Relaxed crystal structures

MgCd2Te3 (Imm2), relaxed in r2SCAN:
{"group": "Imm2", "cell": {"a": 4.622, "b": 13.848, "c": 6.513}, "sites": [["Mg", "2a", 0, 0, 0], ["Cd", "4d", 0, 0.3337, -0.0023], ["Te", "2b", 0, 0.5, 0.7419], ["Te", "4d", 0, 0.1646, 0.7512]]}
